Relaxed point defects in KLiSi2Ge4P6 (Pm)

Each is one defect in a periodic cell, named by the atoms that it adds and removes. Nearby atoms may have rearranged, and its site needn't be the most stable one. Unless it was free, the lattice is the bulk crystal's, which may come from another functional.

One Ge vacancy (Ge15K4Li4P24Si8, charge +2), loosely relaxed in r2SCAN:
55
Lattice="8.5643 -7.2067 -0.0017 -8.5643 -7.2067 0.0017 7.1597 0 -10.47" pbc="T T T"
Si 5.543 -10.802 -9.621
Si 14.11 -7.218 -9.622
Si 5.678 -7.274 -9.527
Si 5.684 -3.536 -9.527
K 1.934 -8.992 -9.252
K 10.501 -9.021 -9.252
K 1.949 -5.405 -9.313
P 7.692 -10.794 -8.974
P -0.87 -7.223 -8.971
P 7.808 -7.211 -8.827
P 7.813 -3.597 -8.822
P 4.137 -10.808 -7.879
P 12.704 -7.211 -7.881
P 4.249 -7.187 -7.808
P 4.251 -3.629 -7.811
Ge 7.258 -12.612 -7.534
Ge 7.382 -9.052 -7.386
Ge -1.179 -8.962 -7.379
Ge 7.447 -5.405 -7.332
Ge 4.945 -12.612 -6.587
Ge 5.008 -9.044 -6.535
Ge 5.089 -5.409 -6.485
Ge 5.009 -1.772 -6.541
P 0.625 -5.407 -6.247
P 9.347 -9.054 -6.051
P 0.784 -8.956 -6.036
P 9.408 -5.405 -6.022
Si 0.424 -7.092 -4.797
Si 0.437 -3.709 -4.81
Si 0.509 -10.783 -4.686
Si 9.074 -7.235 -4.691
Li 4.446 -10.815 -4.495
Li -4.128 -7.209 -4.51
Li 4.563 -7.152 -4.406
Li 4.592 -3.637 -4.424
P -1.572 -7.28 -3.652
P -1.544 -3.542 -3.642
P -1.433 -10.811 -3.514
P 7.134 -7.218 -3.514
P 2.134 -6.609 -3.408
P 2.17 -4.16 -3.447
P 2.238 -10.657 -3.277
P 2.241 -0.155 -3.284
Ge -1.296 -5.416 -2.38
Ge -0.759 -8.977 -2.197
Ge 7.823 -9.045 -2.192
Ge 7.871 -5.41 -2.173
Ge 1.805 -12.619 -1.778
Ge 1.722 -8.727 -1.778
Ge 1.74 -2.099 -1.796
P 6.342 -9.051 -0.366
P -2.227 -8.968 -0.361
P 6.336 -5.407 -0.391
P -2.007 -5.405 -0.249
K 2.91 -5.396 -0.21

One Ge vacancy (Ge15K4Li4P24Si8, charge -2), relaxed in r2SCAN:
55
Lattice="8.5643 -7.2067 -0.0017 -8.5643 -7.2067 0.0017 7.1597 0 -10.47" pbc="T T T"
Si 5.543 -10.814 -9.584
Si 5.493 -7.181 -9.603
Si 14.106 -7.201 -9.582
Si 5.494 -3.629 -9.601
K 1.862 -9.116 -9.278
K 10.424 -8.902 -9.279
K 1.858 -5.405 -9.316
P 7.672 -10.824 -8.863
P -0.891 -7.192 -8.862
P 7.647 -7.19 -8.932
P 7.649 -3.619 -8.932
P 4.136 -10.837 -7.839
P 4.13 -7.224 -7.824
P 12.696 -7.179 -7.841
P 4.129 -3.587 -7.823
Ge -1.264 -9.026 -7.409
Ge 7.3 -8.99 -7.411
Ge 7.312 -5.404 -7.428
Ge -1.245 -5.405 -7.332
Ge 4.939 -12.613 -6.492
Ge 4.955 -9.036 -6.524
Ge 4.956 -5.406 -6.526
Ge 4.954 -1.772 -6.526
P 0.692 -9.002 -6.102
P 9.254 -9.014 -6.101
P 0.737 -5.406 -6.062
P 9.27 -5.404 -6.135
Si 0.467 -10.817 -4.763
Si 9.031 -7.197 -4.764
Si 0.552 -7.214 -4.677
Si 0.55 -3.598 -4.678
Li 4.563 -7.263 -4.431
Li 4.549 -3.553 -4.441
Li 4.662 -10.781 -4.306
Li -3.898 -7.237 -4.301
P -1.442 -10.797 -3.527
P -1.375 -7.16 -3.463
P 7.123 -7.222 -3.526
P -1.377 -3.651 -3.465
P 2.232 -10.847 -3.397
P 2.309 -7.251 -3.379
P 10.796 -7.169 -3.397
P 2.306 -3.561 -3.377
Ge -0.663 -8.996 -2.181
Ge 7.846 -5.404 -2.195
Ge -0.665 -1.818 -2.18
Ge -0.461 -5.404 -2.015
Ge 1.793 -12.611 -1.884
Ge 1.869 -9.026 -1.911
Ge 1.867 -1.783 -1.912
K 2.699 -5.407 -0.782
P -2.211 -9.017 -0.372
P 6.354 -8.999 -0.371
P -2.323 -5.404 -0.373
P 6.327 -5.405 -0.372

One Ge vacancy (Ge15K4Li4P24Si8, charge -4), relaxed in r2SCAN:
55
Lattice="8.5643 -7.2067 -0.0017 -8.5643 -7.2067 0.0017 7.1597 0 -10.47" pbc="T T T"
Si 5.574 -10.81 -9.64
Si 14.134 -7.207 -9.644
Si 5.645 -7.224 -9.539
Si 5.645 -3.586 -9.542
K 1.869 -8.983 -9.329
K 10.432 -9.037 -9.329
K 1.906 -5.409 -9.31
K 10.302 -5.408 -9.2
P 7.746 -7.284 -9.006
P 7.746 -3.525 -9.012
P 7.679 -10.841 -8.858
P -0.888 -7.179 -8.861
P 4.144 -10.807 -7.905
P 12.706 -7.211 -7.908
P 4.174 -7.184 -7.815
P 4.173 -3.632 -7.818
Ge 7.326 -8.942 -7.488
Ge 7.326 -1.869 -7.492
Ge -1.323 -5.408 -7.391
Ge 5.381 -5.406 -6.707
Ge 4.869 -12.613 -6.555
Ge 4.97 -9.022 -6.575
Ge 4.97 -1.792 -6.579
P 9.113 -5.405 -6.215
P 0.688 -9.021 -6.116
P 9.251 -8.996 -6.119
P 0.661 -5.405 -6.108
Si 0.504 -10.914 -4.846
Si 0.474 -7.225 -4.759
Si 9.066 -7.103 -4.847
Si 0.474 -3.584 -4.759
Li 4.566 -7.033 -4.649
Li 4.566 -3.781 -4.65
Li 4.606 -10.739 -4.427
Li -3.959 -7.28 -4.425
P -1.411 -10.805 -3.578
P 7.148 -7.213 -3.581
P -1.412 -7.21 -3.49
P -1.414 -3.601 -3.493
P 2.245 -10.79 -3.426
P 2.256 -7.215 -3.402
P 10.808 -7.229 -3.429
P 2.254 -3.592 -3.402
Ge -0.676 -9.052 -2.176
Ge 7.882 -8.966 -2.177
Ge 7.878 -5.407 -2.248
Ge -0.675 -5.403 -2.133
Ge 1.854 -12.613 -1.934
Ge 1.85 -9.02 -1.876
Ge 1.851 -5.403 -1.889
Ge 1.844 -1.788 -1.876
P -2.214 -9.017 -0.388
P 6.344 -9 -0.39
P 6.378 -5.404 -0.41
P -2.164 -5.406 -0.313

One Ge vacancy (Ge15K4Li4P24Si8, charge +1, atomic moments summing to 0.5 μB), loosely relaxed in r2SCAN:
55
Lattice="8.5643 -7.2067 -0.0017 -8.5643 -7.2067 0.0017 7.1597 0 -10.47" pbc="T T T"
Si 5.534 -10.792 -9.627
Si 14.1 -7.228 -9.63
Si 5.615 -7.217 -9.541
Si 5.619 -3.594 -9.541
K 1.918 -9.004 -9.259
K 10.486 -9.012 -9.257
K 1.928 -5.404 -9.282
P 7.677 -10.795 -8.967
P -0.887 -7.222 -8.962
P 7.758 -7.204 -8.846
P 7.761 -3.606 -8.841
P 4.126 -10.807 -7.886
P 12.693 -7.211 -7.887
P 4.225 -7.198 -7.786
P 4.227 -3.613 -7.787
Ge 7.239 -12.61 -7.521
Ge -1.205 -8.974 -7.384
Ge 7.357 -9.042 -7.392
Ge 7.427 -5.406 -7.343
Ge 4.919 -12.611 -6.586
Ge 4.989 -9.055 -6.52
Ge 5.071 -5.406 -6.48
Ge 4.989 -1.757 -6.521
P 0.609 -5.404 -6.246
P 9.332 -9.052 -6.068
P 0.768 -8.957 -6.051
P 9.392 -5.406 -6.039
Si 0.405 -7.098 -4.793
Si 0.413 -3.699 -4.804
Si 0.513 -10.784 -4.7
Si 9.077 -7.236 -4.704
Li 4.529 -10.827 -4.432
Li -4.043 -7.194 -4.442
Li 4.578 -7.167 -4.426
Li 4.6 -3.628 -4.439
P -1.524 -7.2 -3.58
P -1.502 -3.622 -3.573
P -1.421 -10.796 -3.517
P 7.146 -7.231 -3.516
P 2.176 -6.606 -3.466
P 2.202 -4.164 -3.5
P 2.251 -10.665 -3.296
P 2.253 -0.146 -3.302
Ge 7.835 -9.074 -2.205
Ge -0.744 -8.95 -2.208
Ge -0.857 -5.419 -2.201
Ge 7.875 -5.409 -2.184
Ge 1.814 -12.618 -1.789
Ge 1.744 -8.731 -1.799
Ge 1.759 -2.097 -1.818
P 6.349 -9.06 -0.373
P -2.22 -8.961 -0.369
P 6.337 -5.407 -0.397
P -2.19 -5.406 -0.279
K 2.831 -5.403 -0.295

One Ge vacancy (Ge15K4Li4P24Si8, charge -1, atomic moments summing to 0.5 μB), relaxed in r2SCAN:
55
Lattice="8.5643 -7.2067 -0.0017 -8.5643 -7.2067 0.0017 7.1597 0 -10.47" pbc="T T T"
Si 5.536 -10.814 -9.586
Si 5.503 -7.18 -9.59
Si 14.1 -7.203 -9.587
Si 5.503 -3.63 -9.59
K 1.873 -9.102 -9.266
K 10.436 -8.918 -9.268
K 1.87 -5.406 -9.302
P 7.67 -10.821 -8.883
P -0.894 -7.195 -8.881
P 7.66 -7.187 -8.923
P 7.661 -3.622 -8.924
P 4.133 -10.832 -7.838
P 4.142 -7.22 -7.811
P 12.695 -7.184 -7.841
P 4.142 -3.592 -7.81
Ge -1.262 -9.021 -7.417
Ge 7.302 -8.995 -7.419
Ge -1.261 -5.405 -7.366
Ge 7.332 -5.404 -7.414
Ge 4.937 -12.613 -6.502
Ge 4.964 -9.038 -6.521
Ge 4.977 -5.406 -6.52
Ge 4.962 -1.771 -6.523
P 0.69 -9.004 -6.1
P 9.254 -9.012 -6.103
P 0.715 -5.405 -6.092
P 9.294 -5.406 -6.114
Si 0.475 -10.814 -4.748
Si 0.49 -7.201 -4.716
Si 9.039 -7.203 -4.748
Si 0.491 -3.608 -4.716
Li 4.631 -7.237 -4.45
Li 4.624 -3.576 -4.455
Li 4.663 -10.796 -4.324
Li -3.9 -7.222 -4.321
P -1.432 -10.801 -3.516
P 2.323 -7.276 -3.48
P 7.134 -7.217 -3.515
P -1.395 -7.148 -3.456
P -1.395 -3.66 -3.458
P 2.322 -3.534 -3.477
P 2.251 -10.819 -3.378
P 10.814 -7.199 -3.377
Ge -0.692 -8.986 -2.179
Ge 7.874 -9.032 -2.179
Ge 7.852 -5.405 -2.173
Ge -0.507 -5.403 -1.99
Ge 1.798 -12.611 -1.856
Ge 1.824 -8.968 -1.885
Ge 1.825 -1.843 -1.88
K 2.696 -5.405 -0.721
P -2.218 -9.009 -0.365
P 6.347 -9.007 -0.366
P -2.328 -5.405 -0.357
P 6.315 -5.405 -0.373

One Si vacancy (Ge16K4Li4P24Si7, charge +2), loosely relaxed in r2SCAN:
55
Lattice="8.5643 -7.2067 -0.0017 -8.5643 -7.2067 0.0017 7.1597 0 -10.47" pbc="T T T"
K 10.373 -9.069 -10.014
Si 5.705 -10.806 -9.667
Si 5.654 -7.228 -9.645
K 10.48 -5.403 -9.571
Si 14.217 -7.179 -9.48
Si 5.699 -3.529 -9.46
K 1.927 -8.943 -9.353
K 1.917 -5.374 -9.178
P 7.762 -7.228 -8.93
P 7.785 -10.842 -8.753
P -0.797 -7.212 -8.689
P 7.813 -3.565 -8.699
P 4.192 -10.732 -8.008
P 4.21 -7.213 -7.921
P 12.714 -7.217 -7.818
P 4.23 -3.568 -7.773
Ge 7.316 -8.977 -7.393
Ge 7.365 -5.482 -7.395
Ge -1.343 -5.441 -7.257
Ge -1.122 -8.979 -7.123
Ge 4.798 -12.507 -6.579
Ge 4.943 -8.994 -6.573
Ge 5.012 -5.459 -6.542
Ge 4.987 -1.767 -6.42
P 9.35 -5.661 -6.186
P 9.236 -9.151 -6.077
P 0.969 -9.128 -5.881
P -0.054 -5.903 -5.136
Si 0.525 -11.078 -4.9
Si 9.048 -7.33 -4.69
Li -4.226 -7.084 -4.554
Si 0.154 -3.586 -4.625
Li 4.582 -10.752 -4.479
Li 4.556 -3.653 -4.472
Li 4.735 -7.169 -4.366
P -1.744 -6.802 -3.895
P -1.449 -10.875 -3.713
P 2.137 -3.555 -3.551
P 2.275 -10.985 -3.523
P 7.153 -7.178 -3.466
Ge 1.444 -8.812 -3.388
P -1.635 -3.381 -3.322
P 2.227 -0.034 -3.283
Ge 1.424 -5.619 -2.854
Ge -0.874 -8.815 -2.68
P 2.922 -7.264 -2.561
Ge -0.685 -12.548 -2.187
Ge -1.004 -5.329 -2.223
Ge 7.879 -8.899 -2.035
Ge 1.796 -12.598 -1.77
Ge 1.808 -1.874 -1.814
P -2.016 -8.981 -0.544
P 6.435 -5.417 -0.335
P 6.431 -8.964 -0.223
P -2.147 -5.34 -0.23

One Si vacancy (Ge16K4Li4P24Si7, charge -2), loosely relaxed in r2SCAN:
55
Lattice="8.5643 -7.2067 -0.0017 -8.5643 -7.2067 0.0017 7.1597 0 -10.47" pbc="T T T"
Si 5.564 -7.212 -9.674
Si 5.611 -10.814 -9.604
Si 14.189 -7.211 -9.557
Si 5.594 -3.616 -9.611
K 10.451 -9.023 -9.454
K 10.459 -5.399 -9.422
K 1.87 -9.023 -9.253
K 1.868 -5.413 -9.25
P 7.698 -7.216 -8.953
P 7.721 -10.829 -8.884
P 7.707 -3.607 -8.913
P -0.838 -7.211 -8.802
P 4.198 -10.826 -7.863
P 4.182 -7.214 -7.906
P 4.186 -3.599 -7.867
P 12.769 -7.211 -7.817
Ge 7.336 -5.417 -7.45
Ge 7.341 -9.009 -7.438
Ge -1.133 -9.039 -7.307
Ge -1.122 -5.403 -7.276
Ge 4.975 -8.998 -6.562
Ge 4.973 -5.424 -6.568
Ge 5.034 -12.601 -6.508
Ge 5.035 -1.827 -6.517
P 0.784 -9.016 -6.076
P 9.29 -8.979 -6.126
P 9.281 -5.453 -6.137
P 0.803 -5.43 -6.029
Si 0.468 -10.796 -4.886
Si 0.477 -3.627 -4.859
Si 8.994 -7.212 -4.763
Li 4.566 -10.829 -4.411
Li -4.125 -7.212 -4.391
Li 4.628 -7.201 -4.4
Li 4.556 -3.59 -4.409
P -1.464 -10.849 -3.621
P -1.772 -7.199 -3.605
P -1.461 -3.567 -3.609
P 7.101 -7.207 -3.515
P 2.194 -10.82 -3.426
P 10.736 -7.195 -3.369
P 2.194 -3.574 -3.391
P 2.389 -7.164 -3.247
Ge -0.92 -8.92 -2.393
Ge -0.911 -5.491 -2.372
Ge 7.843 -9.027 -2.2
Ge 7.845 -5.382 -2.205
Ge 1.591 -8.955 -2.086
Ge 1.6 -5.415 -2.008
Ge 1.784 -12.584 -1.868
Ge 1.78 -1.797 -1.858
P -2.215 -9.043 -0.396
P -2.237 -5.387 -0.397
P 6.374 -8.999 -0.349
P 6.38 -5.42 -0.348

One Si vacancy (Ge16K4Li4P24Si7, charge -4), relaxed in r2SCAN:
55
Lattice="8.5643 -7.2067 -0.0017 -8.5643 -7.2067 0.0017 7.1597 0 -10.47" pbc="T T T"
Si 5.538 -10.782 -9.723
Si 14.214 -7.207 -9.656
Si 5.538 -3.633 -9.726
K 10.48 -9.029 -9.346
K 2.039 -8.933 -9.31
K 2.039 -5.481 -9.31
K 10.479 -5.387 -9.345
P 7.68 -10.816 -8.958
P 7.867 -7.209 -9.013
P 7.68 -3.598 -8.959
P -0.814 -7.206 -8.87
P 4.206 -10.819 -7.898
P 12.782 -7.208 -7.93
P 4.209 -3.597 -7.9
Ge 7.3 -8.901 -7.583
Ge 7.3 -5.515 -7.586
Ge -1.243 -9.043 -7.427
Ge -1.244 -5.371 -7.425
P 3.8 -7.207 -7.119
Ge 4.958 -12.613 -6.577
Ge 4.96 -1.803 -6.577
Ge 5.044 -9.085 -6.47
Ge 5.047 -5.33 -6.47
P 9.253 -9.034 -6.18
P 9.251 -5.381 -6.178
P 0.696 -9.01 -6.093
P 0.696 -5.405 -6.093
Si 9.039 -7.208 -4.863
Si 0.463 -10.836 -4.772
Si 0.464 -3.578 -4.771
Si 0.438 -7.208 -4.716
Li 4.236 -7.207 -4.674
Li 4.645 -10.755 -4.396
Li -3.932 -7.208 -4.442
Li 4.646 -3.658 -4.399
P -1.433 -10.805 -3.563
P 7.112 -7.203 -3.638
P -1.432 -3.609 -3.562
P -1.468 -7.209 -3.479
P 10.798 -7.208 -3.475
P 2.223 -10.795 -3.393
P 2.224 -3.621 -3.394
P 2.165 -7.207 -3.301
Ge 7.852 -8.987 -2.265
Ge 7.853 -5.423 -2.261
Ge -0.814 -9.042 -2.098
Ge -0.815 -5.375 -2.099
Ge 1.813 -12.639 -1.924
Ge 1.812 -1.777 -1.925
Ge 1.713 -9.036 -1.835
Ge 1.712 -5.378 -1.835
P -2.317 -9.073 -0.385
P 6.399 -8.962 -0.406
P 6.399 -5.452 -0.404
P -2.32 -5.341 -0.389

One Si vacancy (Ge16K4Li4P24Si7, charge +1, atomic moments summing to 0.5 μB), loosely relaxed in r2SCAN:
55
Lattice="8.5643 -7.2067 -0.0017 -8.5643 -7.2067 0.0017 7.1597 0 -10.47" pbc="T T T"
K 10.357 -9.084 -9.991
Si 5.654 -10.781 -9.698
Si 5.608 -7.209 -9.659
K 10.434 -5.413 -9.65
Si 14.194 -7.178 -9.486
Si 5.658 -3.53 -9.459
K 1.883 -8.914 -9.343
K 1.859 -5.355 -9.067
P 7.72 -7.224 -8.937
P 7.723 -10.825 -8.807
P -0.834 -7.19 -8.691
P 7.779 -3.558 -8.703
P 4.139 -10.724 -8.039
P 4.194 -7.212 -7.908
P 12.678 -7.223 -7.84
P 4.218 -3.556 -7.745
Ge 7.288 -8.991 -7.408
Ge 7.348 -5.478 -7.4
Ge -1.341 -5.393 -7.252
Ge -1.129 -8.959 -7.124
Ge 4.79 -12.502 -6.629
Ge 4.91 -9.014 -6.579
Ge 5.001 -5.459 -6.524
Ge 4.979 -1.74 -6.415
P 9.338 -5.662 -6.2
P 9.218 -9.163 -6.088
P 0.974 -9.132 -5.889
P 0.096 -5.912 -5.108
Si 0.539 -11.076 -4.908
Si 9.055 -7.338 -4.709
Si 0.228 -3.625 -4.625
Li 4.624 -10.796 -4.483
Li -4.167 -7.044 -4.542
Li 4.569 -3.636 -4.46
Li 4.72 -7.19 -4.332
P -1.648 -6.785 -3.887
P -1.423 -10.865 -3.71
P 2.294 -11.002 -3.53
P 7.166 -7.184 -3.474
P 2.182 -3.571 -3.502
Ge 1.505 -8.82 -3.364
P -1.579 -3.423 -3.329
P 2.239 -0.038 -3.302
Ge 1.443 -5.668 -2.871
Ge -0.834 -8.797 -2.682
P 2.972 -7.309 -2.471
Ge -0.679 -12.553 -2.188
Ge 7.89 -8.917 -2.05
Ge -0.936 -5.338 -2.15
Ge 1.81 -12.61 -1.778
Ge 1.826 -1.864 -1.815
P -2.05 -8.95 -0.582
P 6.418 -5.417 -0.353
P 6.422 -8.965 -0.244
P -2.23 -5.321 -0.224

One Si vacancy (Ge16K4Li4P24Si7, charge -1, atomic moments summing to 0.5 μB), relaxed in r2SCAN:
55
Lattice="8.5643 -7.2067 -0.0017 -8.5643 -7.2067 0.0017 7.1597 0 -10.47" pbc="T T T"
Si 5.572 -7.21 -9.651
Si 5.599 -10.812 -9.606
Si 14.171 -7.209 -9.588
Si 5.593 -3.608 -9.608
K 10.459 -9.022 -9.46
K 10.461 -5.398 -9.441
K 1.895 -9.01 -9.316
K 1.893 -5.418 -9.314
P 7.718 -10.821 -8.887
P -0.846 -7.211 -8.85
P 7.708 -7.211 -8.937
P 7.713 -3.6 -8.893
P 4.195 -10.819 -7.856
P 4.186 -7.211 -7.886
P 4.187 -3.601 -7.861
P 12.758 -7.21 -7.841
Ge 7.34 -9.008 -7.428
Ge 7.337 -5.412 -7.432
Ge -1.173 -9.015 -7.339
Ge -1.167 -5.409 -7.334
Ge 4.974 -5.42 -6.55
Ge 5.011 -12.612 -6.517
Ge 4.978 -8.997 -6.547
Ge 5.006 -1.812 -6.519
P 0.789 -8.995 -6.121
P 9.297 -9.001 -6.132
P 0.795 -5.425 -6.115
P 9.294 -5.416 -6.134
Si 0.457 -10.769 -4.832
Si 9.015 -7.208 -4.767
Si 0.46 -3.648 -4.828
Li 4.564 -10.817 -4.417
Li -4.118 -7.21 -4.385
Li 4.653 -7.206 -4.362
Li 4.559 -3.604 -4.415
P -1.474 -10.838 -3.604
P -1.767 -7.206 -3.601
P -1.472 -3.579 -3.603
P 7.114 -7.207 -3.53
P 2.201 -10.806 -3.408
P 10.751 -7.205 -3.375
P 2.201 -3.605 -3.4
P 2.483 -7.201 -3.081
Ge -0.936 -8.914 -2.365
Ge -0.93 -5.501 -2.362
Ge 7.852 -9.027 -2.211
Ge 7.852 -5.387 -2.21
Ge 1.562 -8.986 -2.034
Ge 1.569 -5.42 -2.01
Ge 1.789 -12.595 -1.874
Ge 1.788 -1.813 -1.873
P -2.22 -9.031 -0.379
P 6.373 -9.007 -0.37
P -2.224 -5.39 -0.38
P 6.374 -5.41 -0.368

One Si vacancy (Ge16K4Li4P24Si7, charge -3, atomic moments summing to 0.5 μB), loosely relaxed in r2SCAN:
55
Lattice="8.5643 -7.2067 -0.0017 -8.5643 -7.2067 0.0017 7.1597 0 -10.47" pbc="T T T"
Si 5.538 -10.787 -9.707
Si 5.538 -3.628 -9.707
Si 14.195 -7.207 -9.646
K 10.482 -9.022 -9.359
K 10.482 -5.392 -9.359
K 1.997 -8.958 -9.345
K 1.997 -5.457 -9.345
P 7.824 -7.207 -9.032
P 7.682 -10.826 -8.943
P -0.83 -7.208 -8.868
P 7.682 -3.589 -8.944
P 4.196 -10.817 -7.882
P 12.772 -7.207 -7.908
P 4.195 -3.598 -7.881
Ge 7.366 -8.909 -7.583
Ge 7.366 -5.506 -7.583
Ge -1.247 -9.033 -7.414
Ge -1.247 -5.382 -7.414
P 3.962 -7.207 -7.349
Ge 4.957 -12.614 -6.556
Ge 4.957 -1.8 -6.556
Ge 5.087 -9.067 -6.527
Ge 5.087 -5.348 -6.527
P 9.268 -9.025 -6.156
P 9.269 -5.388 -6.157
P 0.688 -9.004 -6.084
P 0.688 -5.412 -6.084
Si 0.45 -10.829 -4.763
Si 9.025 -7.207 -4.831
Si 0.45 -3.586 -4.764
Si 0.408 -7.207 -4.708
Li 4.272 -7.207 -4.72
Li 4.632 -10.766 -4.398
Li -3.948 -7.207 -4.413
Li 4.632 -3.648 -4.399
P -1.447 -10.807 -3.551
P 7.099 -7.208 -3.614
P -1.447 -3.607 -3.552
P -1.482 -7.207 -3.462
P 10.788 -7.208 -3.454
P 2.219 -10.796 -3.399
P 2.219 -3.619 -3.399
P 2.165 -7.208 -3.336
Ge 7.837 -8.993 -2.245
Ge 7.836 -5.422 -2.246
Ge -0.811 -9.036 -2.091
Ge -0.812 -5.378 -2.091
Ge 1.794 -12.629 -1.921
Ge 1.723 -9.03 -1.851
Ge 1.722 -5.385 -1.851
Ge 1.795 -1.787 -1.92
P -2.294 -9.061 -0.354
P 6.376 -8.97 -0.392
P -2.295 -5.353 -0.354
P 6.375 -5.445 -0.392

One P vacancy (Ge16K4Li4P23Si8, charge +1), relaxed in r2SCAN:
55
Lattice="8.5643 -7.2067 -0.0017 -8.5643 -7.2067 0.0017 7.1597 0 -10.47" pbc="T T T"
Si 5.545 -10.816 -9.656
Si 5.667 -7.387 -9.588
Si 14.091 -7.225 -9.59
Si 5.562 -3.668 -9.578
K 10.503 -9.029 -9.36
K 1.873 -8.904 -9.415
K 10.511 -5.306 -9.39
K 1.87 -5.401 -9.342
P 7.857 -7.168 -9.038
P 7.68 -10.809 -8.938
P -0.914 -7.192 -8.873
P 7.696 -3.591 -8.906
P 4.14 -10.588 -7.91
P 12.696 -7.158 -7.818
P 4.189 -3.722 -7.793
Ge 7.411 -8.933 -7.528
Ge 7.398 -5.439 -7.473
Ge -1.271 -9.011 -7.4
Ge -1.283 -5.367 -7.406
Ge 5.013 -8.311 -7.301
Ge 4.941 -12.466 -6.524
Ge 4.957 -1.808 -6.481
Ge 5.153 -5.384 -6.362
P 9.243 -9.053 -6.088
P 0.7 -9.023 -6.135
P 9.317 -5.464 -6.136
P 0.677 -5.421 -6.119
Si 0.474 -10.852 -4.803
Si 0.43 -7.228 -4.769
Si 9.006 -7.241 -4.753
Si 0.408 -3.65 -4.735
Li 4.535 -7.138 -4.453
Li -4.044 -7.143 -4.434
Li 4.588 -11.033 -4.266
Li 4.546 -3.355 -4.208
P -1.462 -10.87 -3.615
P -1.498 -7.235 -3.569
P 7.075 -7.255 -3.544
P -1.495 -3.654 -3.481
P 2.211 -10.844 -3.408
P 2.193 -7.233 -3.405
P 10.764 -7.248 -3.388
P 2.167 -3.642 -3.373
Ge -0.733 -9.058 -2.285
Ge 7.816 -9.043 -2.175
Ge -0.762 -5.483 -2.151
Ge 7.822 -5.437 -2.226
Ge 1.774 -12.64 -1.893
Ge 1.761 -9.043 -1.906
Ge 1.77 -5.454 -1.869
Ge 1.757 -1.836 -1.876
P -2.198 -9.05 -0.464
P 6.319 -5.435 -0.393
P 6.318 -9.062 -0.341
P -2.244 -5.529 -0.267

One P vacancy (Ge16K4Li4P23Si8, charge -1), loosely relaxed in r2SCAN:
55
Lattice="8.5643 -7.2067 -0.0017 -8.5643 -7.2067 0.0017 7.1597 0 -10.47" pbc="T T T"
Si 5.541 -10.758 -9.657
Si 5.541 -3.66 -9.653
Si 14.123 -7.207 -9.629
Si 5.273 -7.216 -9.514
K 1.946 -8.921 -9.361
K 1.945 -5.49 -9.357
K 10.425 -5.398 -9.352
K 10.425 -9.013 -9.349
P 7.532 -7.204 -8.952
P 7.665 -10.793 -8.91
P -0.895 -7.206 -8.87
P 7.666 -3.619 -8.91
P 4.156 -10.664 -7.875
P 12.713 -7.205 -7.875
P 4.155 -3.748 -7.871
Ge -1.291 -9.036 -7.412
Ge 7.284 -8.98 -7.418
Ge -1.292 -5.376 -7.412
Ge 7.284 -5.429 -7.413
Ge 4.909 -12.548 -6.546
Ge 4.91 -1.864 -6.545
Ge 5.046 -9.02 -6.389
Ge 5.061 -5.355 -6.357
P 0.694 -9.015 -6.15
P 9.279 -8.992 -6.154
P 0.694 -5.398 -6.151
P 9.282 -5.424 -6.155
Si 0.483 -10.827 -4.793
Si 0.462 -7.206 -4.793
Si 9.04 -7.208 -4.786
Si 0.48 -3.588 -4.792
Li 4.561 -7.209 -4.493
Li -3.971 -7.204 -4.417
Li 4.619 -10.851 -4.348
Li 4.622 -3.541 -4.33
P -1.424 -10.81 -3.578
P -1.433 -7.209 -3.563
P 7.116 -7.207 -3.568
P -1.428 -3.603 -3.577
P 2.243 -7.205 -3.452
P 2.242 -10.82 -3.417
P 10.797 -7.209 -3.408
P 2.239 -3.597 -3.416
Ge -0.687 -9.015 -2.22
Ge 7.851 -9.012 -2.221
Ge -0.693 -5.4 -2.218
Ge 7.852 -5.403 -2.222
Ge 1.803 -12.613 -1.9
Ge 1.823 -8.994 -1.927
Ge 1.817 -5.42 -1.924
Ge 1.801 -1.805 -1.9
P -2.226 -9.007 -0.463
P -2.229 -5.413 -0.456
P 6.345 -9.016 -0.388
P 6.344 -5.402 -0.391

One P vacancy (Ge16K4Li4P23Si8, charge -3), loosely relaxed in r2SCAN:
55
Lattice="8.5643 -7.2067 -0.0017 -8.5643 -7.2067 0.0017 7.1597 0 -10.47" pbc="T T T"
Si 5.749 -10.951 -9.876
Si 14.314 -7.067 -9.88
Si 5.625 -7.213 -9.634
Si 5.626 -3.597 -9.636
K 1.922 -9.014 -9.375
K 10.486 -9.002 -9.376
K 1.926 -5.405 -9.372
K 10.469 -5.405 -9.303
P 7.78 -10.762 -8.89
P -0.783 -7.255 -8.888
P 7.723 -7.202 -8.837
P 7.723 -3.61 -8.839
P 4.307 -10.833 -8.103
P 12.871 -7.181 -8.107
P 4.196 -7.205 -7.896
P 4.2 -3.606 -7.895
Ge -1.209 -5.405 -7.48
Ge -1.214 -8.995 -7.364
Ge 7.349 -9.023 -7.363
Ge 7.317 -5.405 -7.354
Ge 4.959 -12.612 -6.695
Ge 4.941 -9.071 -6.614
Ge 4.943 -1.736 -6.617
Ge 4.951 -5.407 -6.532
P 0.749 -5.405 -6.163
P 0.758 -9.049 -6.086
P 9.323 -8.967 -6.089
P 9.244 -5.406 -6.035
Si 0.495 -7.209 -4.812
Si 0.496 -3.6 -4.812
Si 0.361 -10.824 -4.661
Si 8.927 -7.194 -4.66
Li 4.433 -10.868 -4.486
Li -4.128 -7.147 -4.485
Li 4.648 -7.277 -4.432
Li 4.646 -3.533 -4.437
P -1.446 -7.166 -3.618
P -1.446 -3.644 -3.62
P -1.539 -10.832 -3.524
P 7.026 -7.186 -3.523
P 2.25 -7.23 -3.437
P 2.252 -3.577 -3.437
P 2.103 -10.883 -3.256
P 10.67 -7.134 -3.256
Ge -0.791 -9.007 -2.297
Ge 7.774 -9.013 -2.297
Ge -0.662 -5.404 -2.263
Ge 1.705 -8.981 -1.885
Ge 1.861 -5.404 -1.947
Ge 1.704 -1.829 -1.884
Ge 1.5 -12.611 -1.681
Ge 7.335 -5.407 -1.527
P -2.157 -8.992 -0.387
P 6.406 -9.025 -0.389
P -2.126 -5.406 -0.399
